Relaxed point defects in Ca2PaN3 (Cmcm)

Each is one defect in a periodic cell, named by the atoms that it adds and removes. Nearby atoms may have rearranged, and its site needn't be the most stable one. Unless it was free, the lattice is the bulk crystal's, which may come from another functional.

One N vacancy (Ca24N35Pa12, net moment 1 μB), relaxed in r2SCAN:
71
Lattice="10.4377 0 0 -15.6566 -9.2074 0 0 0 -12.6224" pbc="T T T"
N -8.956 -6.086 -12.582
N -1.421 -6.067 -12.554
N 0.042 -3.226 -12.363
Ca -6.97 -5.153 -11.099
Ca -3.45 -5.174 -11.123
Pa 0.013 -5.094 -11.108
Ca -8.586 -8.066 -11.034
Pa 5.228 -2.322 -11.047
Ca -1.645 -1.972 -11.02
N 5.328 -0.288 -10.989
Ca -12.138 -8.095 -10.879
Pa -5.286 -8.069 -10.899
Ca 1.7 -2.076 -10.839
N -5.229 -6.267 -9.659
N -14.231 -9.146 -9.499
N -6.693 -9.111 -9.452
N -8.991 -5.983 -9.52
N -1.458 -5.995 -9.51
N -3.795 -3.146 -9.404
N 3.727 -3.104 -9.428
N -0.011 -2.712 -9.147
N -10.523 -8.821 -7.892
Ca -6.971 -7.112 -7.901
Ca -3.508 -7.118 -7.931
Pa -10.452 -6.778 -7.885
Pa -5.242 -4.099 -7.892
Ca 6.938 -1.026 -7.93
Pa -0.03 -0.908 -7.921
Ca -1.764 -3.979 -7.827
Ca 1.718 -3.993 -7.778
Ca 3.4 -1.061 -7.811
N -5.23 -5.905 -6.585
N -3.747 -3.092 -6.379
N 3.703 -3.115 -6.366
N -1.516 -6.092 -6.256
N 1.403 0 -6.311
N 8.996 0 -6.311
N -8.965 -6.115 -6.244
N -0.011 -3.302 -6.037
Ca -12.257 -8.147 -4.812
Ca -6.983 -5.228 -4.796
Ca -3.501 -5.215 -4.845
Pa -5.249 -8.299 -4.701
Ca -8.718 -8.182 -4.693
Pa -0.023 -5.108 -4.731
Pa 5.204 -2.43 -4.737
Ca -1.752 -2.096 -4.721
Ca 1.711 -2.09 -4.691
N 5.133 -0.386 -4.73
N -5.229 -6.496 -3.475
N -9.014 -6.061 -3.219
N -1.492 -6.103 -3.194
N 8.964 -0.097 -3.17
N -3.773 -3.224 -3.103
N 3.761 -3.212 -3.112
N 1.426 -0.061 -3.123
N -0.01 -2.94 -2.963
Ca -3.519 -7.132 -1.783
Pa -0.067 -1.138 -1.723
Ca 3.519 -1.112 -1.743
N -10.329 -8.92 -1.633
Ca -6.864 -7.235 -1.602
Pa -10.429 -6.886 -1.575
Ca 7.07 -1.142 -1.589
Pa -5.206 -4.113 -1.515
Ca -1.751 -4.054 -1.523
Ca 1.769 -4.033 -1.499
N -5.177 -5.982 -0.259
N 3.798 -3.141 -0.068
N -3.737 -3.121 -0.041
N 9.268 0 0
